Relaxed surfaces of Ca3AgAl3Ge2 (P-62m)

Miller indices refer to the conventional cell with roughly a = 7.5 Å, c = 4.2 Å. A slab's termination, or an adsorbate's site, needn't be the most stable one. Unless it was free, the lattice is the bulk crystal's, which may come from another functional.

A (11-21) slab (4 Ag, 12 Al, 12 Ca and 8 Ge atoms), relaxed in r2SCAN+rVV10 with the first 18 atoms held:
36
Lattice="8.629 0 0 -1.1674 8.5496 0 0 0 24.4082" pbc="T T F"
Al 3.239 0.396 10.325
Al -0.046 3.263 10.325
Al 5.318 6.093 10.342
Ca 6.431 0.809 10.808
Ca 3.197 3.663 10.782
Ca -0.069 6.482 10.808
Ag 1.049 1.202 11.269
Ge 6.413 4.052 11.269
Ge 3.147 6.902 11.269
Al 5.337 2.8 13.14
Al 2.052 5.667 13.14
Al 7.416 8.497 13.156
Ca 3.197 0.336 13.623
Ca -0.099 3.213 13.623
Ca 5.295 6.067 13.597
Ge 6.413 0.756 14.083
Ag 3.147 3.606 14.083
Ge -0.118 6.456 14.083
Al 3.369 3.86 7.569
Al 6.537 0.961 7.677
Al 0.067 6.606 7.677
Ca 1.147 1.314 8.026
Ca 6.469 4.128 8.042
Ca 3.215 6.968 8.042
Ge 4.254 1.628 8.316
Ge 1.037 4.435 8.316
Ag 6.428 7.366 8.445
Al 7.473 5.069 15.955
Al 4.011 8.091 15.955
Al 2.158 2.473 16.148
Ca 0.026 0.03 16.409
Ca 5.423 2.669 16.401
Ca 1.911 5.735 16.401
Ag 5.218 5.979 16.549
Ge 3.061 0.291 16.866
Ge -0.126 3.072 16.866

A (10-10) slab (4 Ag, 12 Al, 12 Ca and 8 Ge atoms), relaxed in r2SCAN+rVV10:
36
Lattice="7.507 0 0 0 8.5098 0 0 0 25.8963" pbc="T T F"
Al 1.426 2.842 7.54
Ca 5.965 4.252 7.544
Al 1.426 5.661 7.54
Ge 3.774 2.114 7.576
Ge 3.774 6.39 7.576
Ca 5.987 8.506 7.552
Ca 2.4 8.506 9.373
Ag 7.489 2.175 9.563
Ag 7.489 6.328 9.563
Al 4.946 2.029 9.739
Al 4.946 6.475 9.739
Ca 2.719 4.252 10.023
Al 1.287 1.856 11.748
Al 1.287 6.647 11.748
Ca 6.234 8.506 11.826
Ca 6.253 4.252 11.897
Ge 3.778 2.12 11.963
Ge 3.778 6.384 11.963
Ge 0.023 2.12 13.892
Ge 0.023 6.383 13.892
Ca 2.5 4.252 13.958
Ca 2.474 8.506 14.026
Al 5.04 1.845 14.106
Al 5.04 6.658 14.106
Ca 6.47 4.252 15.829
Al 1.193 2.031 16.117
Al 1.193 6.472 16.117
Ag 3.736 2.172 16.291
Ag 3.736 6.331 16.291
Ca 6.156 8.506 16.485
Ge 0.022 2.113 18.282
Al 5.182 2.841 18.313
Ca 2.213 4.252 18.31
Al 5.182 5.662 18.313
Ge 0.022 6.391 18.282
Ca 2.237 8.506 18.302

A (0001) slab (6 Ag, 18 Al, 18 Ca and 12 Ge atoms), relaxed in r2SCAN+rVV10:
54
Lattice="7.507 0 0 0 13.0025 0 0 0 27.7846" pbc="T T F"
Ca 5.018 4.342 7.885
Ca 1.163 6.501 7.874
Ca 5.018 8.66 7.885
Ge 7.476 4.294 9.546
Ag 3.701 6.501 9.524
Ge 7.476 8.709 9.546
Al 2.515 0 9.632
Ge 3.788 2.136 9.564
Al 2.461 4.25 9.644
Al 2.461 8.753 9.644
Ge 3.788 10.866 9.564
Al 6.278 2.1 9.822
Al 6.278 10.903 9.822
Al 6.239 6.501 9.997
Ag 0.063 0 10.208
Ca 4.87 0 11.827
Ca 1.361 2.21 11.813
Ca 4.919 4.291 11.809
Ca 1.357 6.501 11.798
Ca 4.919 8.712 11.809
Ca 1.361 10.792 11.813
Al 6.279 6.501 13.6
Ag 0.026 0 13.764
Al 6.262 2.173 13.818
Ge 0.011 4.335 13.836
Ge 0.011 8.668 13.836
Al 6.262 10.83 13.818
Ge 3.764 2.167 13.948
Ge 3.764 10.836 13.948
Al 2.508 4.328 13.966
Ag 3.779 6.501 14.02
Al 2.508 8.674 13.966
Al 2.526 0 14.185
Ca 5.11 0 15.986
Ca 1.166 2.211 15.976
Ca 5.115 4.291 15.972
Ca 1.117 6.501 15.958
Ca 5.115 8.712 15.972
Ca 1.166 10.792 15.976
Ag 3.817 6.501 17.577
Al 2.485 0 17.787
Al 2.524 4.402 17.962
Al 2.524 8.601 17.962
Al 6.214 2.252 18.14
Al 6.214 10.751 18.14
Ge 3.722 2.207 18.238
Ge 0.035 4.365 18.22
Al 6.269 6.501 18.153
Ge 0.035 8.637 18.22
Ge 3.722 10.795 18.238
Ag 7.454 0 18.261
Ca 4.916 0 19.91
Ca 1.264 2.159 19.9
Ca 1.264 10.844 19.9

A (21-31) slab (5 Ag, 15 Al, 15 Ca and 10 Ge atoms), relaxed in r2SCAN+rVV10 with the first 17 atoms held:
45
Lattice="8.629 0 0 0.9307 11.3095 0 0 0 25.6679" pbc="T T F"
Ag 1.049 1.514 11.065
Al 7.416 9.05 11.078
Ca 2.029 9.542 11.433
Al 2.052 6.304 11.766
Ge 5.245 10.064 11.774
Ca 5.295 6.806 12.109
Al 5.337 3.528 12.479
Ge 8.511 7.304 12.484
Ca 8.53 4.048 12.845
Al 8.583 0.769 13.206
Ag 3.147 4.543 13.193
Ca 3.197 1.262 13.561
Ge 6.413 1.783 13.902
Al 4.15 9.333 13.894
Ca 7.393 9.835 14.237
Al 7.435 6.557 14.607
Ge 1.98 10.332 14.611
Ca 1.361 0.761 7.863
Al 6.814 1.156 7.985
Ge 4.353 1.098 8.217
Al 2.126 8.885 8.319
Ca 5.373 9.279 8.638
Al 5.397 6.124 8.907
Ag 8.583 10.086 8.972
Al 8.32 3 9.351
Ca 8.482 6.457 9.392
Ge 3.041 6.897 9.482
Ca 3.231 3.685 9.883
Al 3.219 0.411 10.306
Ge 6.356 4.254 10.308
Ca 6.308 0.971 10.971
Ca 2.011 7.108 14.904
Al 2.08 3.962 15.452
Ag 5.466 7.846 15.549
Ca 5.332 4.349 15.667
Ge 8.425 4.758 15.972
Al 5.223 1.112 16.061
Ca 8.605 1.666 16.306
Ge 3.079 2.1 16.685
Al 0.896 9.549 16.754
Ag 7.116 10.281 17.036
Ca 3.928 10.38 17.072
Al 4.077 7.147 17.471
Ca 7.771 7.082 17.736
Ge 1.977 7.961 18.245

A (21-31) slab (5 Ag, 15 Al, 15 Ca and 10 Ge atoms), relaxed in r2SCAN+rVV10 with the first 17 atoms held:
45
Lattice="8.629 0 0 0.9307 11.3095 0 0 0 25.6637" pbc="T T F"
Ge 6.413 1.783 11.061
Al 4.15 9.333 11.052
Ca 7.393 9.835 11.395
Al 7.435 6.557 11.766
Ge 1.98 10.332 11.77
Ca 1.999 7.077 12.131
Al 2.052 3.798 12.492
Ag 5.245 7.572 12.479
Ca 5.295 4.291 12.847
Al 5.318 1.053 13.18
Ge 8.511 4.812 13.189
Ca 8.56 1.554 13.523
Ge 3.147 2.052 13.898
Al 0.904 9.586 13.894
Ca 4.097 10.106 14.259
Al 4.15 6.827 14.62
Ag 7.343 10.601 14.607
Al 3.757 1.213 7.919
Ca 6.765 0.822 7.951
Al 7.492 9.134 8.212
Ag 1.345 1.638 8.497
Ca 2.033 9.62 8.665
Ge 5.23 10.115 8.854
Al 2.002 6.334 9.018
Al 5.168 3.181 9.283
Ca 5.231 6.769 9.342
Ge 8.366 7.151 9.49
Ca 8.388 4.006 10.101
Ag 3.055 4.348 10.178
Al 8.568 0.787 10.426
Ca 3.168 1.183 10.963
Ca 7.283 7.467 14.792
Ge 2.005 7.812 15.365
Ca 2.136 4.561 15.593
Al 7.528 4.521 15.726
Al 2.046 1.163 16.006
Ge 5.114 5.134 16.083
Ca 5.164 2.099 16.325
Ag 8.404 2.22 16.377
Al 6.372 10.231 16.93
Al 9.115 6.678 17.134
Ca 1.088 10.163 17.079
Ge 4.094 10.918 17.485
Ca 4.356 7.769 17.594
Ge 7.424 8.273 17.85

A (11-22) slab (12 Ag, 36 Al, 36 Ca and 24 Ge atoms), relaxed in r2SCAN+rVV10 with the first 42 atoms held:
108
Lattice="13.0025 0 0 0 17.2579 0 0 0 26.1424" pbc="T T F"
Ca 0 4.333 11.212
Ca 4.314 4.364 11.229
Ca 8.689 4.364 11.229
Ca 0 12.962 11.212
Ca 4.314 12.993 11.229
Ca 8.689 12.993 11.229
Al 0 1.141 11.848
Al 4.321 1.121 11.837
Al 8.681 1.121 11.837
Al 0 9.77 11.848
Al 4.321 9.75 11.837
Al 8.681 9.75 11.837
Ge 2.167 2.216 12.457
Ag 6.501 2.216 12.457
Ge 10.835 2.216 12.457
Ge 2.167 10.845 12.457
Ag 6.501 10.845 12.457
Ge 10.835 10.845 12.457
Ca 2.188 7.63 13.08
Ca 6.501 7.599 13.062
Ca 10.815 7.63 13.08
Ca 6.501 16.228 13.062
Ca 2.188 16.259 13.08
Ca 10.815 16.259 13.08
Al 2.18 4.387 13.687
Al 6.501 4.406 13.698
Al 10.822 4.387 13.687
Al 2.18 13.016 13.687
Al 6.501 13.035 13.698
Al 10.822 13.016 13.687
Ag 0 5.482 14.308
Ge 4.334 5.482 14.308
Ge 8.668 5.482 14.308
Ag 0 14.111 14.308
Ge 4.334 14.111 14.308
Ge 8.668 14.111 14.308
Ca 0 2.235 14.913
Ca 4.314 2.266 14.931
Ca 8.689 2.266 14.931
Ca 0 10.864 14.913
Ca 4.314 10.895 14.931
Ca 8.689 10.895 14.931
Ca 0.033 14.824 7.746
Ca 4.327 6.161 7.77
Ca 0.007 6.257 7.775
Al 0.03 2.961 8.186
Al 8.694 3.532 8.178
Al 0.014 11.564 8.24
Al 4.24 11.777 8.232
Al 8.743 11.988 8.196
Al 4.236 2.998 8.291
Ge 2.129 4.297 8.581
Ge 2.11 12.879 8.648
Ge 10.929 12.904 8.627
Ge 10.945 4.264 8.655
Ag 6.408 4.198 8.776
Ag 6.47 12.769 8.84
Ca 2.149 1.023 9.428
Ca 6.475 1.061 9.418
Ca 6.517 9.735 9.443
Ca 10.834 1.141 9.454
Ca 2.14 9.686 9.456
Ca 10.838 9.741 9.464
Al 6.601 6.435 9.942
Al 10.77 6.46 9.93
Al 2.235 15.063 9.947
Al 10.771 15.109 9.898
Al 2.163 6.466 10.008
Al 6.507 15.045 9.98
Ge 4.382 7.6 10.443
Ge 8.645 16.265 10.425
Ag 12.97 7.593 10.547
Ge 8.68 7.652 10.459
Ag -0.001 16.222 10.492
Ge 4.361 16.215 10.484
Al 4.33 7.74 15.491
Al 8.674 7.694 15.496
Al 4.329 16.321 15.485
Al 8.678 16.32 15.504
Al 0.024 7.631 15.692
Al 0.002 16.261 15.672
Ag 6.508 8.733 16.196
Ag 6.503 0.03 16.325
Ge 2.143 0.077 16.346
Ge 2.174 8.721 16.275
Ge 10.868 0.061 16.378
Ge 10.864 8.678 16.383
Ca 10.645 5.508 16.724
Ca 2.287 14.081 16.725
Ca 10.683 14.08 16.732
Ca 6.503 5.442 16.781
Ca 2.383 5.55 16.769
Ca 6.534 14.075 16.794
Al 10.752 2.441 17.329
Al 2.26 2.45 17.311
Al 10.735 11.023 17.356
Al 6.506 2.342 17.475
Ag 0.006 3.544 17.515
Al 2.408 10.923 17.487
Al 6.351 10.925 17.522
Ag 0.076 11.935 17.666
Ge 4.372 12.307 17.865
Ge 4.367 3.503 17.952
Ge 8.649 3.506 17.978
Ge 8.597 12.054 17.958
Ca 4.32 0.4 18.385
Ca 8.681 0.403 18.397
Ca 8.609 9.021 18.369

A (10-11) slab (6 Ag, 18 Al, 18 Ca and 12 Ge atoms), relaxed in r2SCAN+rVV10 with the first 22 atoms held:
54
Lattice="8.629 0 0 2.0981 13.5191 0 0 0 25.7006" pbc="T T F"
Ag 1.049 0.507 11.07
Al 7.508 5 11.07
Ag 6.413 7.266 11.07
Al 4.242 11.759 11.07
Ca 4.296 0.673 11.652
Ca 9.659 7.432 11.652
Al 7.488 0.847 12.264
Ge 6.413 3.098 12.257
Al 4.223 7.606 12.264
Ge 3.147 9.857 12.257
Ca 0.999 3.288 12.85
Ca 6.363 10.048 12.85
Al 4.242 3.447 13.437
Ge 3.147 5.689 13.444
Al 9.606 10.207 13.437
Ge 8.511 12.448 13.444
Ca 6.363 5.84 14.048
Ca 3.097 12.599 14.048
Ag 3.147 1.52 14.63
Al 0.977 6.013 14.63
Ag 8.511 8.28 14.63
Al 6.34 12.773 14.63
Al 2.294 10.693 7.604
Ag 9.788 12.932 7.815
Ca 4.367 13.154 8.222
Ca 7.726 6.509 8.338
Ge 9.728 8.796 8.613
Ge 4.374 2.127 8.69
Al 2.371 6.602 8.77
Al 7.485 13.429 8.779
Ca 7.419 2.282 9.393
Ca 4.299 8.986 9.393
Al 2.112 2.404 9.706
Ge 1.006 4.656 9.682
Ge 6.398 11.398 9.751
Al 7.543 9.221 9.852
Ca 4.285 4.735 10.428
Ca 9.606 11.582 10.552
Ca 3.201 8.453 15.15
Ca 6.425 1.615 15.252
Al 0.924 1.847 15.892
Ge 8.487 4.108 15.914
Al 6.378 8.638 15.978
Ge 5.345 10.886 16.047
Ca 3.091 4.248 16.294
Ca 8.533 11.176 16.319
Al 6.164 4.267 16.906
Al 3.011 11.245 16.932
Ge 10.538 13.428 17.023
Ge 5.272 6.634 17.092
Ca 2.933 0.089 17.37
Ca 8.415 6.689 17.485
Ag 1.888 9.111 17.784
Al 3.041 6.889 18.097
